Relaxed surfaces of Pt8Ge5Ga2Al (Pm)

Miller indices refer to the conventional cell with roughly a = 11.3 Å, b = 3.6 Å, c = 6.2 Å, beta = 90.2°. A slab's termination, or an adsorbate's site, needn't be the most stable one. Unless it was free, the lattice is the bulk crystal's, which may come from another functional.

A (011) slab (3 Al, 6 Ga, 15 Ge and 24 Pt atoms), relaxed in RPBE with the first 16 atoms held:
48
Lattice="7.3275 0 0 -0.0395 11.5478 0 0 0 22.7925" pbc="T T F"
Ga 3.058 3.991 10.314
Al 6.771 4.724 10.344
Ge 3.061 9.712 10.327
Ge 6.716 10.451 10.323
Pt 4.609 -0.001 11.219
Pt 0.919 2.872 11.209
Pt 4.63 5.744 11.243
Pt 0.916 8.659 11.219
Pt 1.573 0.003 11.588
Pt 5.225 2.899 11.588
Pt 1.533 5.742 11.577
Pt 5.176 8.644 11.57
Ge 6.739 1.096 12.475
Ge 3.045 1.886 12.459
Ga 6.706 6.786 12.468
Ge 3.059 7.51 12.479
Ge 4.904 9.723 7.049
Ge 1.232 10.448 7.05
Ga 4.955 3.93 7.46
Al 1.288 4.732 7.608
Pt 2.778 2.804 8.127
Pt 2.773 8.673 8.112
Pt 6.389 11.525 8.131
Pt 6.47 5.828 8.156
Pt 3.416 5.746 8.34
Pt 7.042 8.727 8.291
Pt 3.38 11.472 8.297
Pt 7.094 2.911 8.39
Ge 1.272 1.003 9.139
Ge 4.924 7.616 9.149
Ge 4.927 1.746 9.186
Ga 1.27 6.915 9.23
Ga 1.171 3.952 13.575
Al 4.86 4.626 13.561
Ge 1.182 9.743 13.607
Ge 4.85 10.483 13.652
Pt 2.742 0.054 14.47
Pt 6.385 2.812 14.519
Pt 2.721 5.786 14.474
Pt 6.408 8.614 14.479
Pt 3.289 8.709 14.642
Pt 3.345 2.895 14.696
Pt 6.963 5.681 14.712
Pt 6.999 11.525 14.653
Ga 4.826 6.819 15.355
Ge 1.199 1.837 15.635
Ge 1.155 7.56 15.576
Ge 4.862 1.071 15.712

A (011) slab (3 Al, 6 Ga, 15 Ge and 24 Pt atoms), relaxed in RPBE with the first 24 atoms held:
48
Lattice="7.3275 0 0 -0.0395 11.5478 0 0 0 22.7925" pbc="T T F"
Ge 4.904 9.723 5.799
Ge 1.232 10.448 5.8
Ga 4.955 3.93 6.21
Al 1.288 4.732 6.358
Pt 2.778 2.804 6.877
Pt 6.47 5.828 6.906
Pt 2.773 8.673 6.862
Pt 6.389 11.525 6.881
Pt 7.042 8.727 7.041
Pt 3.38 11.472 7.047
Pt 7.094 2.911 7.14
Pt 3.416 5.746 7.09
Ge 1.272 1.003 7.889
Ge 4.927 1.746 7.936
Ge 4.924 7.616 7.899
Ga 1.27 6.915 7.98
Ga 3.058 3.991 9.064
Al 6.771 4.724 9.094
Ge 3.061 9.712 9.077
Ge 6.716 10.451 9.073
Pt 4.609 -0.001 9.969
Pt 0.919 2.872 9.959
Pt 4.63 5.744 9.993
Pt 0.916 8.659 9.969
Pt 5.194 2.921 10.188
Pt 1.498 5.707 10.25
Pt 5.141 8.647 10.227
Pt 1.464 11.54 10.221
Ge 3.054 1.788 11.138
Ge 3.039 7.462 11.135
Ge 6.72 1.197 11.173
Ga 6.711 6.85 11.164
Ga 1.183 3.931 12.32
Al 4.867 4.617 12.279
Ge 1.173 9.73 12.341
Ge 4.849 10.497 12.39
Pt 2.723 0.042 13.167
Pt 6.375 2.817 13.242
Pt 2.718 5.779 13.163
Pt 6.391 8.62 13.195
Pt 3.299 8.687 13.3
Pt 7.004 11.543 13.321
Pt 3.36 2.866 13.362
Pt 6.973 5.692 13.392
Ga 4.827 6.806 14.045
Ge 1.209 1.83 14.348
Ge 1.164 7.555 14.276
Ge 4.864 1.063 14.429

A (011) slab with O added as an adsorbate (3 Al, 6 Ga, 15 Ge, 1 O and 24 Pt atoms), relaxed in RPBE with the first 24 atoms held:
49
Lattice="7.3275 0 0 -0.0395 11.5478 0 0 0 22.7925" pbc="T T F"
Ge 4.862 1.071 5.83
Ge 1.199 1.837 5.908
Ge 1.155 7.56 5.967
Ga 4.826 6.819 6.188
Pt 3.345 2.895 6.846
Pt 6.963 5.681 6.831
Pt 3.289 8.709 6.9
Pt 6.999 11.525 6.889
Pt 6.385 2.812 7.023
Pt 2.742 0.054 7.073
Pt 2.721 5.786 7.069
Pt 6.408 8.614 7.063
Ge 1.182 9.743 7.935
Ge 4.85 10.483 7.89
Ga 1.171 3.952 7.967
Al 4.86 4.626 7.982
Ge 6.739 1.096 9.067
Ge 3.045 1.886 9.083
Ga 6.706 6.786 9.075
Ge 3.059 7.51 9.064
Pt 1.573 0.003 9.954
Pt 5.225 2.899 9.955
Pt 1.533 5.742 9.966
Pt 5.176 8.644 9.972
Pt 4.679 0.027 10.183
Pt 0.884 2.867 10.219
Pt 4.699 5.77 10.224
Pt 0.967 8.62 10.211
Ga 3.078 3.957 11.013
Ge 3.083 9.824 11.106
Ge 6.732 10.361 11.126
Al 6.76 4.677 11.257
Ge 1.311 1.031 12.365
Ga 1.08 6.825 12.381
Ge 4.994 7.58 12.384
Ge 5.037 2.012 12.558
Pt 3.314 5.784 12.799
Pt 7.266 2.976 13.131
Pt 3.456 11.538 13.134
Pt 2.835 2.882 13.217
Pt 7.055 8.784 13.217
Pt 6.432 0.024 13.267
Pt 2.757 8.687 13.25
Pt 6.443 5.643 13.569
Al 1.422 4.721 14.36
Ge 4.891 9.741 14.37
Ge 1.295 10.507 14.364
Ga 4.262 4.903 14.954
O 2.551 4.745 15.73

A (011) slab with O added as an adsorbate (3 Al, 6 Ga, 15 Ge, 1 O and 24 Pt atoms), relaxed in RPBE with the first 24 atoms held:
49
Lattice="7.3275 0 0 -0.0395 11.5478 0 0 0 22.7925" pbc="T T F"
Ge 4.904 9.723 5.799
Ge 1.232 10.448 5.8
Ga 4.955 3.93 6.21
Al 1.288 4.732 6.358
Pt 2.778 2.804 6.877
Pt 6.47 5.828 6.906
Pt 2.773 8.673 6.862
Pt 6.389 11.525 6.881
Pt 7.042 8.727 7.041
Pt 3.38 11.472 7.047
Pt 7.094 2.911 7.14
Pt 3.416 5.746 7.09
Ge 1.272 1.003 7.889
Ge 4.927 1.746 7.936
Ge 4.924 7.616 7.899
Ga 1.27 6.915 7.98
Ga 3.058 3.991 9.064
Al 6.771 4.724 9.094
Ge 3.061 9.712 9.077
Ge 6.716 10.451 9.073
Pt 4.609 -0.001 9.969
Pt 0.919 2.872 9.959
Pt 4.63 5.744 9.993
Pt 0.916 8.659 9.969
Pt 5.187 2.921 10.193
Pt 1.495 5.699 10.243
Pt 5.14 8.65 10.192
Pt 1.458 11.527 10.215
Ge 3.036 1.786 11.12
Ga 6.714 6.845 11.15
Ge 3.038 7.485 11.107
Ge 6.726 1.186 11.158
Ga 1.17 3.994 12.32
Al 4.932 4.637 12.295
Ge 4.812 10.509 12.388
Ge 1.129 9.592 12.515
Pt 6.275 8.588 13.021
Pt 2.682 0.029 13.143
Pt 2.852 5.797 13.068
Pt 6.391 2.782 13.226
Pt 3.331 2.883 13.325
Pt 3.279 8.644 13.266
Pt 6.996 11.523 13.3
Pt 6.872 5.715 13.376
Ge 1.206 1.818 14.347
Ge 4.831 1.054 14.396
Ga 4.959 6.952 14.427
Ge 2.288 6.861 15.288
O 3.968 6.921 16.014

A (011) slab with O added as an adsorbate (3 Al, 6 Ga, 15 Ge, 1 O and 24 Pt atoms), relaxed in RPBE with the first 24 atoms held:
49
Lattice="7.3275 0 0 -0.0395 11.5478 0 0 0 22.7925" pbc="T T F"
Ge 4.904 9.723 5.799
Ge 1.232 10.448 5.8
Ga 4.955 3.93 6.21
Al 1.288 4.732 6.358
Pt 2.778 2.804 6.877
Pt 6.47 5.828 6.906
Pt 2.773 8.673 6.862
Pt 6.389 11.525 6.881
Pt 7.042 8.727 7.041
Pt 3.38 11.472 7.047
Pt 7.094 2.911 7.14
Pt 3.416 5.746 7.09
Ge 1.272 1.003 7.889
Ge 4.927 1.746 7.936
Ge 4.924 7.616 7.899
Ga 1.27 6.915 7.98
Ga 3.058 3.991 9.064
Al 6.771 4.724 9.094
Ge 3.061 9.712 9.077
Ge 6.716 10.451 9.073
Pt 4.609 -0.001 9.969
Pt 0.919 2.872 9.959
Pt 4.63 5.744 9.993
Pt 0.916 8.659 9.969
Pt 5.194 2.92 10.191
Pt 1.5 5.702 10.249
Pt 5.14 8.645 10.239
Pt 1.49 11.544 10.204
Ge 6.724 1.18 11.149
Ge 3.045 1.807 11.136
Ge 3.04 7.453 11.137
Ga 6.711 6.835 11.166
Ga 1.164 3.923 12.329
Al 4.854 4.601 12.278
Ge 1.172 9.691 12.349
Ge 4.837 10.448 12.371
Pt 2.723 0.028 13.123
Pt 2.71 5.758 13.176
Pt 6.383 8.575 13.19
Pt 6.365 2.796 13.261
Pt 3.29 8.653 13.312
Pt 6.983 11.501 13.267
Pt 3.33 2.874 13.386
Pt 6.944 5.664 13.403
Ga 4.812 6.783 14.073
Ge 1.182 1.788 14.252
Ge 1.146 7.529 14.278
Ge 4.844 1.119 14.454
O 4.935 0.57 16.042

A (011) slab (3 Al, 6 Ga, 15 Ge and 24 Pt atoms), relaxed in RPBE with the first 24 atoms held:
48
Lattice="7.3275 0 0 -0.0395 11.5478 0 0 0 22.7925" pbc="T T F"
Ge 4.862 1.071 5.83
Ge 1.199 1.837 5.908
Ge 1.155 7.56 5.967
Ga 4.826 6.819 6.188
Pt 3.345 2.895 6.846
Pt 6.963 5.681 6.831
Pt 3.289 8.709 6.9
Pt 6.999 11.525 6.889
Pt 6.385 2.812 7.023
Pt 2.742 0.054 7.073
Pt 2.721 5.786 7.069
Pt 6.408 8.614 7.063
Ge 1.182 9.743 7.935
Ge 4.85 10.483 7.89
Ga 1.171 3.952 7.967
Al 4.86 4.626 7.982
Ge 6.739 1.096 9.067
Ge 3.045 1.886 9.083
Ga 6.706 6.786 9.075
Ge 3.059 7.51 9.064
Pt 1.573 0.003 9.954
Pt 5.225 2.899 9.955
Pt 1.533 5.742 9.966
Pt 5.176 8.644 9.972
Pt 4.66 0.013 10.191
Pt 4.652 5.779 10.234
Pt 0.982 8.633 10.208
Pt 0.942 2.853 10.265
Ga 3.086 4.021 11.135
Al 6.771 4.684 11.128
Ge 6.725 10.342 11.143
Ge 3.067 9.82 11.157
Ge 4.93 1.738 12.324
Ga 1.268 6.924 12.288
Ge 1.267 0.985 12.386
Ge 4.914 7.639 12.39
Pt 7.097 2.906 13.099
Pt 3.418 5.748 13.146
Pt 7.048 8.719 13.225
Pt 3.388 11.483 13.221
Pt 2.776 2.814 13.33
Pt 6.463 5.82 13.317
Pt 6.384 11.5 13.316
Pt 2.761 8.7 13.352
Al 1.285 4.729 13.863
Ga 4.95 3.93 14.019
Ge 4.896 9.729 14.46
Ge 1.222 10.441 14.463

A (011) slab with CO added as an adsorbate (3 Al, 1 C, 6 Ga, 15 Ge, 1 O and 24 Pt atoms), relaxed in RPBE with the first 24 atoms held:
50
Lattice="7.3275 0 0 -0.0395 11.5478 0 0 0 22.7925" pbc="T T F"
Ge 4.904 9.723 5.799
Ge 1.232 10.448 5.8
Ga 4.955 3.93 6.21
Al 1.288 4.732 6.358
Pt 2.778 2.804 6.877
Pt 6.47 5.828 6.906
Pt 2.773 8.673 6.862
Pt 6.389 11.525 6.881
Pt 7.042 8.727 7.041
Pt 3.38 11.472 7.047
Pt 7.094 2.911 7.14
Pt 3.416 5.746 7.09
Ge 1.272 1.003 7.889
Ge 4.927 1.746 7.936
Ge 4.924 7.616 7.899
Ga 1.27 6.915 7.98
Ga 3.058 3.991 9.064
Al 6.771 4.724 9.094
Ge 3.061 9.712 9.077
Ge 6.716 10.451 9.073
Pt 4.609 -0.001 9.969
Pt 0.919 2.872 9.959
Pt 4.63 5.744 9.993
Pt 0.916 8.659 9.969
Pt 1.522 0.02 10.231
Pt 5.193 2.921 10.184
Pt 5.125 8.642 10.241
Pt 1.481 5.695 10.253
Ge 3.024 7.45 11.138
Ge 6.72 1.183 11.153
Ga 6.707 6.846 11.157
Ge 3.063 1.832 11.263
Ga 1.193 3.869 12.342
Al 4.859 4.543 12.269
Ge 1.189 9.681 12.326
Ge 4.84 10.435 12.326
Pt 2.684 5.763 13.098
Pt 2.723 0.012 13.175
Pt 6.388 2.736 13.234
Pt 6.394 8.577 13.186
Pt 3.307 8.669 13.316
Pt 6.997 11.455 13.271
Pt 6.971 5.647 13.363
Pt 3.425 2.835 13.661
Ga 4.82 6.768 13.984
Ge 1.156 7.517 14.264
Ge 1.128 1.691 14.358
Ge 4.877 0.745 14.514
C 3.703 3.576 15.405
O 3.868 4.008 16.466

A (011) slab with CO added as an adsorbate (3 Al, 1 C, 6 Ga, 15 Ge, 1 O and 24 Pt atoms), relaxed in RPBE with the first 24 atoms held:
50
Lattice="7.3275 0 0 -0.0395 11.5478 0 0 0 22.7925" pbc="T T F"
Ge 4.862 1.071 5.83
Ge 1.199 1.837 5.908
Ge 1.155 7.56 5.967
Ga 4.826 6.819 6.188
Pt 3.345 2.895 6.846
Pt 6.963 5.681 6.831
Pt 3.289 8.709 6.9
Pt 6.999 11.525 6.889
Pt 6.385 2.812 7.023
Pt 2.742 0.054 7.073
Pt 2.721 5.786 7.069
Pt 6.408 8.614 7.063
Ge 1.182 9.743 7.935
Ge 4.85 10.483 7.89
Ga 1.171 3.952 7.967
Al 4.86 4.626 7.982
Ge 6.739 1.096 9.067
Ge 3.045 1.886 9.083
Ga 6.706 6.786 9.075
Ge 3.059 7.51 9.064
Pt 1.573 0.003 9.954
Pt 5.225 2.899 9.955
Pt 1.533 5.742 9.966
Pt 5.176 8.644 9.972
Pt 4.654 0.018 10.191
Pt 4.62 5.751 10.237
Pt 0.971 8.644 10.205
Pt 0.951 2.862 10.285
Al 6.761 4.707 11.104
Ge 3.067 9.814 11.148
Ge 6.721 10.361 11.13
Ga 3.071 3.975 11.287
Ge 4.894 1.796 12.307
Ga 1.27 6.96 12.264
Ge 1.261 1.043 12.357
Ge 4.9 7.67 12.369
Pt 7.073 2.945 13.064
Pt 3.426 5.782 13.129
Pt 7.041 8.754 13.213
Pt 3.379 11.514 13.15
Pt 6.414 0.003 13.284
Pt 6.453 5.864 13.291
Pt 2.742 8.735 13.364
Pt 2.778 2.809 13.765
Al 1.271 4.794 13.812
Ga 4.99 4.015 14.079
Ge 4.894 9.751 14.409
Ge 1.194 10.471 14.437
C 2.534 2.298 15.606
O 2.406 2.03 16.724
